Relaxed point defects in MnO2 (P42/mnm)

Each is one defect in a periodic cell, named by the atoms that it adds and removes. Nearby atoms may have rearranged, and its site needn't be the most stable one. Unless it was free, the lattice is the bulk crystal's, which may come from another functional.

One O vacancy (Mn32O63), relaxed in r2SCAN:
95
Lattice="8.7835 -4.3788 -2.8598 17.5671 0 0 0 -8.7564 5.7177" pbc="T T T"
Mn 21.945 -4.389 -2.843
O 9.666 -5.191 -1.472
O 7.998 -3.474 -1.47
O 12.294 -3.547 -1.451
Mn 15.366 -6.565 -1.428
Mn 19.76 -6.557 -1.412
Mn 24.119 -6.598 -1.4
O 14.024 -5.25 -1.433
O 18.406 -5.242 -1.428
O 22.831 -5.232 -1.416
O 16.705 -3.521 -1.436
O 21.132 -3.486 -1.415
Mn 19.774 -2.194 -1.43
O 10.125 -7.431 -0.002
O 14.534 -7.421 0.003
O 18.907 -7.431 0.005
O 23.296 -7.432 0.014
O 7.451 -5.711 -0.024
O 11.817 -5.717 -0.01
O 16.217 -5.711 -0.004
O 20.622 -5.699 -0.006
Mn 4.416 -4.363 0.002
Mn 8.813 -4.358 0.008
Mn 13.164 -4.39 -0.004
Mn 17.563 -4.38 0
O 5.762 -3.054 -0.012
O 14.5 -3.063 -0.005
O 10.138 -3.046 0.015
O 18.9 -3.045 -0.006
O 16.18 -1.366 -0.001
O 3.052 -1.339 0.002
O 7.437 -1.325 -0.003
Mn 17.43 -0.129 0
Mn 4.38 -0.02 -0.004
O 11.87 -1.281 0.106
Mn 15.363 -10.933 1.428
Mn 24.138 -10.942 1.434
O 9.604 -9.647 1.445
O 14.014 -9.625 1.421
O 18.409 -9.626 1.429
O 22.795 -9.63 1.427
O 7.932 -7.884 1.425
O 12.322 -7.899 1.428
O 16.718 -7.896 1.434
O 21.106 -7.9 1.426
Mn 6.601 -6.563 1.426
Mn 10.983 -6.583 1.423
Mn 15.373 -6.574 1.426
Mn 19.776 -6.56 1.41
O 5.275 -5.213 1.422
O 9.63 -5.239 1.431
O 14.015 -5.245 1.431
O 18.406 -5.235 1.427
O 3.56 -3.491 1.409
O 7.938 -3.523 1.42
O 12.319 -3.534 1.428
O 16.704 -3.528 1.429
Mn 2.193 -2.199 1.426
O 7.414 -10.061 2.846
O 11.808 -10.112 2.847
O 18.916 -7.424 2.833
O 3.082 -5.656 2.764
Mn 4.382 -4.383 2.838
O 14.509 -11.811 2.851
O 18.91 -11.807 2.869
O 23.326 -11.813 2.863
O 16.214 -10.08 2.866
O 20.605 -10.089 2.851
Mn 4.39 -8.755 2.861
Mn 13.172 -8.764 2.861
Mn 8.78 -8.745 2.859
Mn 17.593 -8.735 2.856
O 5.732 -7.423 2.853
O 10.128 -7.436 2.854
O 14.528 -7.447 2.862
O 7.437 -5.702 2.862
O 11.822 -5.714 2.861
O 16.21 -5.705 2.863
Mn 8.78 -4.379 2.856
Mn 13.152 -4.396 2.855
Mn 17.55 -4.394 2.861
Mn 15.341 -10.978 4.258
Mn 6.596 -10.936 4.273
Mn 11.018 -10.912 4.307
O 5.24 -9.62 4.288
O 9.611 -9.636 4.274
O 14.005 -9.633 4.293
O 18.447 -9.567 4.324
O 3.515 -7.924 4.295
O 7.931 -7.889 4.285
O 12.317 -7.91 4.288
O 16.774 -7.862 4.321
Mn 10.97 -6.576 4.294
Mn 2.218 -6.536 4.264
Mn 8.77 -8.766 5.709
